Relaxed structures from a DFT study of an adlayer of OH on Al-terminated θ-CuAl2(001)

They can include metastable forms and reference structures, such as a clean host or a free molecule. Learned potentials proposed many of the starting structures, and made any amorphous part.

A slab (Al64Cu24HO), relaxed in rev-vdW-DF2 with the first 48 atoms held:
90
Lattice="12.0884 0 0 0 12.0884 0 0 0 25" pbc="T T F"
Al 3.979 0.957 6
Al 10.023 0.957 6
Al 0.957 2.065 6
Al 7.001 2.065 6
Al 5.088 3.979 6
Al 11.132 3.979 6
Al 2.065 5.088 6
Al 8.11 5.088 6
Al 3.979 7.001 6
Al 10.023 7.001 6
Al 0.957 8.11 6
Al 7.001 8.11 6
Al 5.088 10.023 6
Al 11.132 10.023 6
Al 2.065 11.132 6
Al 8.11 11.132 6
Cu 0 0 7.218
Cu 6.044 0 7.218
Cu 3.022 3.022 7.218
Cu 9.066 3.022 7.218
Cu 0 6.044 7.218
Cu 6.044 6.044 7.218
Cu 3.022 9.066 7.218
Cu 9.066 9.066 7.218
Al 2.065 0.957 8.435
Al 8.11 0.957 8.435
Al 5.088 2.065 8.435
Al 11.132 2.065 8.435
Al 0.957 3.979 8.435
Al 7.001 3.979 8.435
Al 3.979 5.088 8.435
Al 10.023 5.088 8.435
Al 2.065 7.001 8.435
Al 8.11 7.001 8.435
Al 5.088 8.11 8.435
Al 11.132 8.11 8.435
Al 0.957 10.023 8.435
Al 7.001 10.023 8.435
Al 3.979 11.132 8.435
Al 10.023 11.132 8.435
Cu 0 0 9.653
Cu 6.044 0 9.653
Cu 3.022 3.022 9.653
Cu 9.066 3.022 9.653
Cu 0 6.044 9.653
Cu 6.044 6.044 9.653
Cu 3.022 9.066 9.653
Cu 9.066 9.066 9.653
Al 3.957 0.959 10.813
Al 10.02 0.954 10.824
Al 0.945 2.077 10.809
Al 6.981 2.075 10.818
Al 5.102 3.974 10.823
Al 11.144 3.966 10.804
Al 2.068 5.09 10.824
Al 8.13 5.083 10.811
Al 3.948 6.969 10.75
Al 10.027 6.981 10.811
Al 0.945 8.13 10.817
Al 6.989 8.121 10.848
Al 11.135 10.009 10.824
Al 2.063 11.155 10.813
Al 8.142 11.163 10.751
Al 5.104 10.005 10.85
Cu 12.064 0.002 12.123
Cu 3.02 3.046 12.123
Cu 9.062 2.998 12.118
Cu 0.024 6.048 12.118
Cu 6.074 6.056 12.14
Cu 9.054 9.037 12.141
Cu 3.024 9.1 12.13
Cu 6.011 12.085 12.13
Al 8.277 6.834 13.032
Al 8.115 0.916 13.103
Al 5.1 2.106 13.108
Al 11.157 2.096 13.101
Al 6.978 3.932 13.103
Al 0.925 3.952 13.101
Al 3.963 5.138 13.101
Al 2.105 6.996 13.1
Al 4.993 8.037 13.067
Al 11.177 8.133 13.103
Al 0.915 10.011 13.108
Al 7.065 10.109 13.063
Al 9.973 11.147 13.104
Al 3.844 11.268 13.053
Al 2.005 1.017 13.15
Al 10.114 4.996 13.166
O 6.02 9.084 14.283
H 6.529 8.577 14.947

A slab (Al64Cu24HO), relaxed in rev-vdW-DF2 with the first 48 atoms held:
90
Lattice="12.0884 0 0 0 12.0884 0 0 0 25" pbc="T T F"
Al 3.979 0.957 6
Al 10.023 0.957 6
Al 0.957 2.065 6
Al 7.001 2.065 6
Al 5.088 3.979 6
Al 11.132 3.979 6
Al 2.065 5.088 6
Al 8.11 5.088 6
Al 3.979 7.001 6
Al 10.023 7.001 6
Al 0.957 8.11 6
Al 7.001 8.11 6
Al 5.088 10.023 6
Al 11.132 10.023 6
Al 2.065 11.132 6
Al 8.11 11.132 6
Cu 0 0 7.218
Cu 6.044 0 7.218
Cu 3.022 3.022 7.218
Cu 9.066 3.022 7.218
Cu 0 6.044 7.218
Cu 6.044 6.044 7.218
Cu 3.022 9.066 7.218
Cu 9.066 9.066 7.218
Al 2.065 0.957 8.435
Al 8.11 0.957 8.435
Al 5.088 2.065 8.435
Al 11.132 2.065 8.435
Al 0.957 3.979 8.435
Al 7.001 3.979 8.435
Al 3.979 5.088 8.435
Al 10.023 5.088 8.435
Al 2.065 7.001 8.435
Al 8.11 7.001 8.435
Al 5.088 8.11 8.435
Al 11.132 8.11 8.435
Al 0.957 10.023 8.435
Al 7.001 10.023 8.435
Al 3.979 11.132 8.435
Al 10.023 11.132 8.435
Cu 0 0 9.653
Cu 6.044 0 9.653
Cu 3.022 3.022 9.653
Cu 9.066 3.022 9.653
Cu 0 6.044 9.653
Cu 6.044 6.044 9.653
Cu 3.022 9.066 9.653
Cu 9.066 9.066 9.653
Al 3.968 0.948 10.838
Al 10.001 0.946 10.813
Al 0.938 2.07 10.791
Al 6.991 2.088 10.789
Al 11.167 3.982 10.804
Al 2.088 5.096 10.786
Al 8.134 5.116 10.781
Al 3.98 6.975 10.808
Al 10.024 7.009 10.819
Al 0.951 8.117 10.843
Al 6.977 8.121 10.821
Al 5.082 10.022 10.83
Al 11.128 10.017 10.838
Al 2.07 11.129 10.818
Al 8.088 11.161 10.826
Al 5.076 3.971 10.908
Cu 2.999 2.982 12.049
Cu 9.157 3.024 12.085
Cu 0.026 6.062 12.128
Cu 3.017 9.015 12.146
Cu 9.04 9.097 12.141
Cu 12.048 12.075 12.13
Cu 5.987 0.054 12.165
Cu 6.009 5.991 12.173
Al 2.054 0.92 13.092
Al 11.237 2.131 13.084
Al 7.141 3.937 13.055
Al 1.004 3.995 13.122
Al 10.011 5.144 13.084
Al 2.251 6.8 13.068
Al 8.125 6.971 13.096
Al 5.12 8.108 13.12
Al 11.145 8.151 13.117
Al 0.925 9.991 13.118
Al 6.926 10.018 13.109
Al 3.904 11.144 13.117
Al 9.841 11.298 13.07
Al 7.974 1.126 13.221
Al 5.07 2.193 13.262
Al 4.002 4.839 13.398
O 4.458 3.449 14.652
H 5.083 3.634 15.38

A slab (Al64Cu24H4O4), relaxed in rev-vdW-DF2 with the first 48 atoms held:
96
Lattice="12.0884 0 0 0 12.0884 0 0 0 25" pbc="T T F"
Al 3.979 0.957 6
Al 10.023 0.957 6
Al 0.957 2.065 6
Al 7.001 2.065 6
Al 5.088 3.979 6
Al 11.132 3.979 6
Al 2.065 5.088 6
Al 8.11 5.088 6
Al 3.979 7.001 6
Al 10.023 7.001 6
Al 0.957 8.11 6
Al 7.001 8.11 6
Al 5.088 10.023 6
Al 11.132 10.023 6
Al 2.065 11.132 6
Al 8.11 11.132 6
Cu 0 0 7.218
Cu 6.044 0 7.218
Cu 3.022 3.022 7.218
Cu 9.066 3.022 7.218
Cu 0 6.044 7.218
Cu 6.044 6.044 7.218
Cu 3.022 9.066 7.218
Cu 9.066 9.066 7.218
Al 2.065 0.957 8.435
Al 8.11 0.957 8.435
Al 5.088 2.065 8.435
Al 11.132 2.065 8.435
Al 0.957 3.979 8.435
Al 7.001 3.979 8.435
Al 3.979 5.088 8.435
Al 10.023 5.088 8.435
Al 2.065 7.001 8.435
Al 8.11 7.001 8.435
Al 5.088 8.11 8.435
Al 11.132 8.11 8.435
Al 0.957 10.023 8.435
Al 7.001 10.023 8.435
Al 3.979 11.132 8.435
Al 10.023 11.132 8.435
Cu 0 0 9.653
Cu 6.044 0 9.653
Cu 3.022 3.022 9.653
Cu 9.066 3.022 9.653
Cu 0 6.044 9.653
Cu 6.044 6.044 9.653
Cu 3.022 9.066 9.653
Cu 9.066 9.066 9.653
Al 3.947 0.931 10.743
Al 0.93 8.137 10.743
Al 10.019 0.929 10.797
Al 6.981 2.042 10.834
Al 0.942 2.063 10.814
Al 5.102 3.921 10.773
Al 11.139 3.945 10.757
Al 2.04 5.122 10.837
Al 8.167 5.149 10.771
Al 3.938 7.002 10.828
Al 6.982 8.141 10.754
Al 5.104 10.03 10.818
Al 11.144 10.005 10.813
Al 2.071 11.131 10.829
Al 8.139 11.112 10.81
Al 10.057 7.023 10.919
Cu 8.99 2.985 12.135
Cu 2.98 3.072 12.148
Cu 5.998 6.03 12.133
Cu 9.123 9.011 12.145
Cu 3.054 9.086 12.126
Cu 0.024 12.082 12.103
Cu 6.076 12.086 12.136
Cu 12.044 6.055 12.165
Al 6.87 3.908 12.931
Al 3.867 5.194 12.947
Al 8.278 0.757 13.023
Al 0.761 3.846 13.028
Al 5.204 8.225 13.046
Al 2.079 0.941 13.102
Al 10.018 4.957 13.071
Al 7.997 7.022 13.065
Al 0.909 9.98 13.074
Al 7.082 10.021 13.136
Al 3.964 11.182 13.094
Al 4.83 1.851 13.155
Al 11.038 1.976 13.155
Al 1.837 7.259 13.151
Al 10.152 11.023 13.187
Al 11.166 8.117 13.416
O 9.005 5.991 14.245
O 5.915 2.936 14.273
O 2.924 6.186 14.277
H 9.637 6.616 14.799
H 6.501 2.442 14.883
H 2.439 5.637 14.926
O 10.721 7.602 15.102
H 10.539 8.3 15.749

A slab (Al64Cu24H4O4), relaxed in rev-vdW-DF2 with the first 48 atoms held:
96
Lattice="12.0884 0 0 0 12.0884 0 0 0 25" pbc="T T F"
Al 3.979 0.957 6
Al 10.023 0.957 6
Al 0.957 2.065 6
Al 7.001 2.065 6
Al 5.088 3.979 6
Al 11.132 3.979 6
Al 2.065 5.088 6
Al 8.11 5.088 6
Al 3.979 7.001 6
Al 10.023 7.001 6
Al 0.957 8.11 6
Al 7.001 8.11 6
Al 5.088 10.023 6
Al 11.132 10.023 6
Al 2.065 11.132 6
Al 8.11 11.132 6
Cu 0 0 7.218
Cu 6.044 0 7.218
Cu 3.022 3.022 7.218
Cu 9.066 3.022 7.218
Cu 0 6.044 7.218
Cu 6.044 6.044 7.218
Cu 3.022 9.066 7.218
Cu 9.066 9.066 7.218
Al 2.065 0.957 8.435
Al 8.11 0.957 8.435
Al 5.088 2.065 8.435
Al 11.132 2.065 8.435
Al 0.957 3.979 8.435
Al 7.001 3.979 8.435
Al 3.979 5.088 8.435
Al 10.023 5.088 8.435
Al 2.065 7.001 8.435
Al 8.11 7.001 8.435
Al 5.088 8.11 8.435
Al 11.132 8.11 8.435
Al 0.957 10.023 8.435
Al 7.001 10.023 8.435
Al 3.979 11.132 8.435
Al 10.023 11.132 8.435
Cu 0 0 9.653
Cu 6.044 0 9.653
Cu 3.022 3.022 9.653
Cu 9.066 3.022 9.653
Cu 0 6.044 9.653
Cu 6.044 6.044 9.653
Cu 3.022 9.066 9.653
Cu 9.066 9.066 9.653
Al 0.928 2.082 10.744
Al 8.133 5.1 10.743
Al 0.928 8.126 10.744
Al 8.133 11.144 10.743
Al 3.918 0.933 10.773
Al 10.026 0.927 10.804
Al 7.008 2.077 10.827
Al 5.148 3.966 10.765
Al 11.123 3.95 10.81
Al 2.051 5.098 10.838
Al 3.917 6.977 10.773
Al 10.026 6.971 10.804
Al 7.009 8.121 10.827
Al 5.148 10.011 10.765
Al 11.123 9.995 10.81
Al 2.051 11.142 10.838
Cu 9.053 2.975 12.123
Cu 12.083 5.994 12.122
Cu 9.053 9.019 12.124
Cu 12.083 12.038 12.122
Cu 6.012 0.053 12.172
Cu 3.018 3.049 12.157
Cu 6.012 6.097 12.172
Cu 3.018 9.093 12.157
Al 5.17 2.232 12.923
Al 3.883 5.191 12.941
Al 5.17 8.276 12.923
Al 3.883 11.235 12.94
Al 8.26 0.819 13.02
Al 0.821 3.858 13.049
Al 8.261 6.862 13.02
Al 0.821 9.902 13.049
Al 11.083 1.981 13.144
Al 11.083 8.026 13.144
Al 1.802 1.177 13.165
Al 7.243 4.241 13.168
Al 10.078 4.975 13.165
Al 1.801 7.221 13.165
Al 7.243 10.285 13.168
Al 10.077 11.02 13.164
O 2.874 0.074 14.278
O 6.158 3.161 14.288
O 2.873 6.118 14.278
O 6.158 9.205 14.287
H 6.683 2.542 14.838
H 6.684 8.585 14.837
H 3.428 0.55 14.928
H 3.428 6.594 14.928

A slab (Al64Cu24H4O4), relaxed in rev-vdW-DF2 with the first 48 atoms held:
96
Lattice="12.0884 0 0 0 12.0884 0 0 0 25" pbc="T T F"
Al 3.979 0.957 6
Al 10.023 0.957 6
Al 0.957 2.065 6
Al 7.001 2.065 6
Al 5.088 3.979 6
Al 11.132 3.979 6
Al 2.065 5.088 6
Al 8.11 5.088 6
Al 3.979 7.001 6
Al 10.023 7.001 6
Al 0.957 8.11 6
Al 7.001 8.11 6
Al 5.088 10.023 6
Al 11.132 10.023 6
Al 2.065 11.132 6
Al 8.11 11.132 6
Cu 0 0 7.218
Cu 6.044 0 7.218
Cu 3.022 3.022 7.218
Cu 9.066 3.022 7.218
Cu 0 6.044 7.218
Cu 6.044 6.044 7.218
Cu 3.022 9.066 7.218
Cu 9.066 9.066 7.218
Al 2.065 0.957 8.435
Al 8.11 0.957 8.435
Al 5.088 2.065 8.435
Al 11.132 2.065 8.435
Al 0.957 3.979 8.435
Al 7.001 3.979 8.435
Al 3.979 5.088 8.435
Al 10.023 5.088 8.435
Al 2.065 7.001 8.435
Al 8.11 7.001 8.435
Al 5.088 8.11 8.435
Al 11.132 8.11 8.435
Al 0.957 10.023 8.435
Al 7.001 10.023 8.435
Al 3.979 11.132 8.435
Al 10.023 11.132 8.435
Cu 0 0 9.653
Cu 6.044 0 9.653
Cu 3.022 3.022 9.653
Cu 9.066 3.022 9.653
Cu 0 6.044 9.653
Cu 6.044 6.044 9.653
Cu 3.022 9.066 9.653
Cu 9.066 9.066 9.653
Al 3.943 0.926 10.741
Al 0.931 8.139 10.743
Al 10.019 0.928 10.801
Al 6.981 2.042 10.833
Al 0.938 2.063 10.816
Al 5.103 3.921 10.771
Al 11.14 3.945 10.757
Al 2.043 5.128 10.838
Al 8.164 5.141 10.774
Al 3.944 7.004 10.828
Al 6.982 8.142 10.755
Al 5.1 10.033 10.816
Al 11.143 10.005 10.812
Al 2.065 11.125 10.834
Al 8.138 11.112 10.806
Al 10.053 7.015 10.913
Cu 6.069 0.001 12.132
Cu 8.991 2.979 12.138
Cu 2.975 3.059 12.136
Cu 5.987 6.027 12.144
Cu 9.12 9.002 12.139
Cu 3.049 9.078 12.134
Cu 0.017 12.081 12.109
Cu 12.038 6.051 12.158
Al 6.868 3.903 12.933
Al 3.849 5.168 12.946
Al 8.274 0.754 13.023
Al 0.79 3.876 13.048
Al 8.017 6.99 13.045
Al 5.235 8.255 13.025
Al 2.068 0.943 13.108
Al 11.066 2.005 13.139
Al 10.04 4.93 13.089
Al 1.821 7.234 13.149
Al 0.902 9.97 13.076
Al 3.954 11.186 13.089
Al 4.823 1.85 13.155
Al 7.113 10.051 13.152
Al 10.142 11.014 13.185
Al 11.155 8.113 13.413
O 9.017 5.97 14.244
O 5.91 2.931 14.274
O 2.885 6.136 14.276
H 9.638 6.605 14.801
H 6.495 2.434 14.882
H 3.448 6.614 14.919
O 10.705 7.603 15.098
H 10.52 8.299 15.748

A slab (Al64Cu24H4O4), relaxed in rev-vdW-DF2 with the first 48 atoms held:
96
Lattice="12.0884 0 0 0 12.0884 0 0 0 25" pbc="T T F"
Al 3.979 0.957 6
Al 10.023 0.957 6
Al 0.957 2.065 6
Al 7.001 2.065 6
Al 5.088 3.979 6
Al 11.132 3.979 6
Al 2.065 5.088 6
Al 8.11 5.088 6
Al 3.979 7.001 6
Al 10.023 7.001 6
Al 0.957 8.11 6
Al 7.001 8.11 6
Al 5.088 10.023 6
Al 11.132 10.023 6
Al 2.065 11.132 6
Al 8.11 11.132 6
Cu 0 0 7.218
Cu 6.044 0 7.218
Cu 3.022 3.022 7.218
Cu 9.066 3.022 7.218
Cu 0 6.044 7.218
Cu 6.044 6.044 7.218
Cu 3.022 9.066 7.218
Cu 9.066 9.066 7.218
Al 2.065 0.957 8.435
Al 8.11 0.957 8.435
Al 5.088 2.065 8.435
Al 11.132 2.065 8.435
Al 0.957 3.979 8.435
Al 7.001 3.979 8.435
Al 3.979 5.088 8.435
Al 10.023 5.088 8.435
Al 2.065 7.001 8.435
Al 8.11 7.001 8.435
Al 5.088 8.11 8.435
Al 11.132 8.11 8.435
Al 0.957 10.023 8.435
Al 7.001 10.023 8.435
Al 3.979 11.132 8.435
Al 10.023 11.132 8.435
Cu 0 0 9.653
Cu 6.044 0 9.653
Cu 3.022 3.022 9.653
Cu 9.066 3.022 9.653
Cu 0 6.044 9.653
Cu 6.044 6.044 9.653
Cu 3.022 9.066 9.653
Cu 9.066 9.066 9.653
Al 3.966 0.931 10.746
Al 10.008 0.932 10.742
Al 0.942 8.133 10.745
Al 6.988 8.137 10.744
Al 0.94 2.057 10.824
Al 6.995 2.051 10.839
Al 5.113 3.912 10.766
Al 11.143 3.924 10.771
Al 2.079 5.145 10.779
Al 8.133 5.152 10.756
Al 3.96 7.009 10.831
Al 10.02 7.016 10.832
Al 5.118 10.03 10.812
Al 11.16 10.026 10.802
Al 2.096 11.13 10.806
Al 8.137 11.123 10.808
Cu 0.054 0.001 12.112
Cu 6.088 0.006 12.134
Cu 6.009 6.039 12.141
Cu 3.073 9.068 12.119
Cu 9.112 9.056 12.127
Cu 2.985 3.046 12.159
Cu 9.024 3.025 12.169
Cu 12.044 6.021 12.19
Al 0.813 3.857 12.926
Al 6.877 3.922 12.936
Al 3.881 5.171 12.935
Al 9.85 5.184 12.924
Al 2.18 0.839 13.042
Al 8.251 0.791 13.029
Al 5.191 8.236 13.044
Al 11.285 8.268 13.027
Al 7.077 10.056 13.144
Al 4.054 11.102 13.147
Al 4.853 1.849 13.156
Al 10.885 1.771 13.178
Al 1.858 7.243 13.153
Al 7.831 7.265 13.183
Al 1.075 10.092 13.164
Al 10.14 11.059 13.159
O 5.93 2.94 14.28
O 11.975 2.857 14.284
O 2.96 6.175 14.275
O 8.919 6.175 14.287
H 9.541 6.7 14.835
H 6.53 2.431 14.864
H 11.469 3.435 14.89
H 2.482 5.617 14.921

A slab (Al64Cu24H8O8), relaxed in rev-vdW-DF2 with the first 48 atoms held:
104
Lattice="12.0884 0 0 0 12.0884 0 0 0 25" pbc="T T F"
Al 3.979 0.957 6
Al 10.023 0.957 6
Al 0.957 2.065 6
Al 7.001 2.065 6
Al 5.088 3.979 6
Al 11.132 3.979 6
Al 2.065 5.088 6
Al 8.11 5.088 6
Al 3.979 7.001 6
Al 10.023 7.001 6
Al 0.957 8.11 6
Al 7.001 8.11 6
Al 5.088 10.023 6
Al 11.132 10.023 6
Al 2.065 11.132 6
Al 8.11 11.132 6
Cu 0 0 7.218
Cu 6.044 0 7.218
Cu 3.022 3.022 7.218
Cu 9.066 3.022 7.218
Cu 0 6.044 7.218
Cu 6.044 6.044 7.218
Cu 3.022 9.066 7.218
Cu 9.066 9.066 7.218
Al 2.065 0.957 8.435
Al 8.11 0.957 8.435
Al 5.088 2.065 8.435
Al 11.132 2.065 8.435
Al 0.957 3.979 8.435
Al 7.001 3.979 8.435
Al 3.979 5.088 8.435
Al 10.023 5.088 8.435
Al 2.065 7.001 8.435
Al 8.11 7.001 8.435
Al 5.088 8.11 8.435
Al 11.132 8.11 8.435
Al 0.957 10.023 8.435
Al 7.001 10.023 8.435
Al 3.979 11.132 8.435
Al 10.023 11.132 8.435
Cu 0 0 9.653
Cu 6.044 0 9.653
Cu 3.022 3.022 9.653
Cu 9.066 3.022 9.653
Cu 0 6.044 9.653
Cu 6.044 6.044 9.653
Cu 3.022 9.066 9.653
Cu 9.066 9.066 9.653
Al 0.921 2.12 10.742
Al 3.908 6.942 10.745
Al 5.216 9.955 10.733
Al 10.019 0.968 10.809
Al 7.004 2.077 10.788
Al 5.119 3.937 10.756
Al 11.138 4.001 10.801
Al 0.987 8.068 10.82
Al 11.173 9.964 10.783
Al 8.116 11.148 10.793
Al 2.149 11.194 10.787
Al 3.993 1.004 10.873
Al 1.991 5.087 10.914
Al 8.161 5.143 10.896
Al 10.071 7.065 10.894
Al 7.103 8.025 10.908
Cu 6.037 5.977 12.03
Cu 6.072 0.029 12.139
Cu 9.055 3.085 12.103
Cu 3.145 9.088 12.078
Cu 0.068 12.068 12.141
Cu 3.001 3.112 12.162
Cu 12.081 6.106 12.207
Cu 9.055 9.142 12.156
Al 0.898 9.909 12.894
Al 5.198 2.234 13.05
Al 3.931 5.247 12.96
Al 5.186 8.12 12.954
Al 4.016 11.168 12.963
Al 10.039 11.3 13.012
Al 1.974 1.141 13.095
Al 8.121 1.124 13.13
Al 11.216 2.134 13.058
Al 7.031 4.015 13.31
Al 10.249 4.82 13.263
Al 1.848 7.371 13.338
Al 0.968 3.995 13.434
Al 7.5 10.607 13.482
Al 10.057 7.424 13.657
Al 7.5 6.746 13.831
O 2.998 6.242 14.246
O 3.019 0.061 14.265
O 1.022 8.743 14.33
O 6.178 7.904 14.503
O 7.258 5.139 14.826
H 2.439 5.569 14.819
H 0.131 8.505 14.807
H 2.522 11.616 14.915
H 6.477 8.748 14.99
O 1.5 4.425 15.117
O 10.828 8.045 15.166
O 7.159 10.156 15.183
H 7.93 4.914 15.495
H 10.305 8.705 15.652
H 0.804 4.583 15.775
H 6.747 10.822 15.755

A slab (Al64Cu24H8O8), relaxed in rev-vdW-DF2 with the first 48 atoms held:
104
Lattice="12.0884 0 0 0 12.0884 0 0 0 25" pbc="T T F"
Al 3.979 0.957 6
Al 10.023 0.957 6
Al 0.957 2.065 6
Al 7.001 2.065 6
Al 5.088 3.979 6
Al 11.132 3.979 6
Al 2.065 5.088 6
Al 8.11 5.088 6
Al 3.979 7.001 6
Al 10.023 7.001 6
Al 0.957 8.11 6
Al 7.001 8.11 6
Al 5.088 10.023 6
Al 11.132 10.023 6
Al 2.065 11.132 6
Al 8.11 11.132 6
Cu 0 0 7.218
Cu 6.044 0 7.218
Cu 3.022 3.022 7.218
Cu 9.066 3.022 7.218
Cu 0 6.044 7.218
Cu 6.044 6.044 7.218
Cu 3.022 9.066 7.218
Cu 9.066 9.066 7.218
Al 2.065 0.957 8.435
Al 8.11 0.957 8.435
Al 5.088 2.065 8.435
Al 11.132 2.065 8.435
Al 0.957 3.979 8.435
Al 7.001 3.979 8.435
Al 3.979 5.088 8.435
Al 10.023 5.088 8.435
Al 2.065 7.001 8.435
Al 8.11 7.001 8.435
Al 5.088 8.11 8.435
Al 11.132 8.11 8.435
Al 0.957 10.023 8.435
Al 7.001 10.023 8.435
Al 3.979 11.132 8.435
Al 10.023 11.132 8.435
Cu 0 0 9.653
Cu 6.044 0 9.653
Cu 3.022 3.022 9.653
Cu 9.066 3.022 9.653
Cu 0 6.044 9.653
Cu 6.044 6.044 9.653
Cu 3.022 9.066 9.653
Cu 9.066 9.066 9.653
Al 10.009 0.894 10.742
Al 0.934 2.095 10.708
Al 5.148 3.963 10.71
Al 3.881 6.936 10.721
Al 0.916 8.115 10.738
Al 5.162 9.989 10.737
Al 7.037 2.09 10.78
Al 11.142 3.973 10.768
Al 8.123 5.12 10.787
Al 7.021 8.089 10.813
Al 11.111 9.979 10.78
Al 8.08 11.091 10.838
Al 3.98 0.971 10.851
Al 2.005 5.041 10.92
Al 2.093 11.17 10.853
Al 10.018 6.993 10.951
Cu 6.045 6.058 12.045
Cu 9.081 3.112 12.127
Cu 2.964 9.136 12.13
Cu 0.045 12.042 12.084
Cu 6.101 0.084 12.222
Cu 3.1 3.075 12.189
Cu 0.004 6.008 12.164
Cu 9.001 9.003 12.238
Al 5.389 2.41 12.926
Al 3.971 5.248 12.937
Al 4.988 8.191 12.911
Al 8.394 0.955 12.964
Al 11.24 2.017 13.03
Al 0.703 9.808 13.016
Al 4.005 11.184 12.979
Al 1.929 1.114 13.073
Al 1.87 7.229 13.158
Al 10.219 11.036 13.168
Al 7.554 4.636 13.432
Al 10.538 4.59 13.367
Al 1.08 3.856 13.463
Al 7.547 7.454 13.467
Al 10.982 7.864 13.489
Al 7.582 10.619 13.545
O 3.003 6.205 14.218
O 2.958 0.055 14.256
O 6.393 3.397 14.262
O 6.074 8.184 14.38
O 8.052 6.058 14.566
H 2.462 5.521 14.797
H 3.493 0.59 14.876
H 6.843 2.791 14.886
H 8.957 6.26 14.957
H 6.282 8.998 14.953
O 1.591 4.342 15.139
O 10.394 7.264 15.088
O 7.144 10.293 15.253
H 0.865 4.548 15.751
H 10.327 7.912 15.809
H 6.844 11.034 15.8

A slab (Al64Cu24H8O8), relaxed in rev-vdW-DF2 with the first 48 atoms held:
104
Lattice="12.0884 0 0 0 12.0884 0 0 0 25" pbc="T T F"
Al 3.979 0.957 6
Al 10.023 0.957 6
Al 0.957 2.065 6
Al 7.001 2.065 6
Al 5.088 3.979 6
Al 11.132 3.979 6
Al 2.065 5.088 6
Al 8.11 5.088 6
Al 3.979 7.001 6
Al 10.023 7.001 6
Al 0.957 8.11 6
Al 7.001 8.11 6
Al 5.088 10.023 6
Al 11.132 10.023 6
Al 2.065 11.132 6
Al 8.11 11.132 6
Cu 0 0 7.218
Cu 6.044 0 7.218
Cu 3.022 3.022 7.218
Cu 9.066 3.022 7.218
Cu 0 6.044 7.218
Cu 6.044 6.044 7.218
Cu 3.022 9.066 7.218
Cu 9.066 9.066 7.218
Al 2.065 0.957 8.435
Al 8.11 0.957 8.435
Al 5.088 2.065 8.435
Al 11.132 2.065 8.435
Al 0.957 3.979 8.435
Al 7.001 3.979 8.435
Al 3.979 5.088 8.435
Al 10.023 5.088 8.435
Al 2.065 7.001 8.435
Al 8.11 7.001 8.435
Al 5.088 8.11 8.435
Al 11.132 8.11 8.435
Al 0.957 10.023 8.435
Al 7.001 10.023 8.435
Al 3.979 11.132 8.435
Al 10.023 11.132 8.435
Cu 0 0 9.653
Cu 6.044 0 9.653
Cu 3.022 3.022 9.653
Cu 9.066 3.022 9.653
Cu 0 6.044 9.653
Cu 6.044 6.044 9.653
Cu 3.022 9.066 9.653
Cu 9.066 9.066 9.653
Al 9.992 0.921 10.718
Al 3.95 6.972 10.705
Al 0.932 8.13 10.717
Al 3.932 0.969 10.752
Al 0.957 2.042 10.836
Al 7.002 2.131 10.79
Al 11.218 3.933 10.833
Al 5.107 3.967 10.761
Al 2.042 5.07 10.789
Al 10.057 7.053 10.832
Al 5.158 9.983 10.832
Al 11.111 9.971 10.756
Al 8.066 11.116 10.803
Al 2.101 11.163 10.808
Al 8.17 5.134 10.862
Al 7.007 8.087 10.882
Cu 6.096 6.007 12.027
Cu 6.068 0.092 12.15
Cu 0.069 6.138 12.111
Cu 0.046 11.994 12.074
Cu 2.955 3.071 12.213
Cu 9.132 3.142 12.221
Cu 8.922 9.109 12.204
Cu 3.076 9.24 12.229
Al 5.157 2.224 12.902
Al 0.705 9.747 12.89
Al 3.907 11.419 12.949
Al 8.241 1.065 13.026
Al 4.024 5.226 12.968
Al 2.226 7.119 12.98
Al 5.037 8.014 13.041
Al 10.032 11.222 12.986
Al 11.018 1.843 13.143
Al 10.151 5.175 13.056
Al 1.669 1.33 13.362
Al 7.269 4.319 13.38
Al 10.474 7.727 13.433
Al 1.437 4.618 13.478
Al 7.445 10.651 13.487
Al 7.699 7.139 13.603
O 2.831 0.184 14.294
O 6.135 3.095 14.275
O 11.773 8.841 14.266
O 6.236 8.029 14.434
O 0.249 1.904 14.46
O 7.565 5.559 14.766
H 2.36 11.601 14.831
H 0.272 8.376 14.899
H 0.425 2.783 14.954
H 5.608 3.492 14.998
H 6.423 8.88 14.959
O 0.98 4.235 15.17
O 7.035 10.307 15.193
H 8.351 5.431 15.332
H 0.386 4.866 15.608
H 6.579 11 15.693
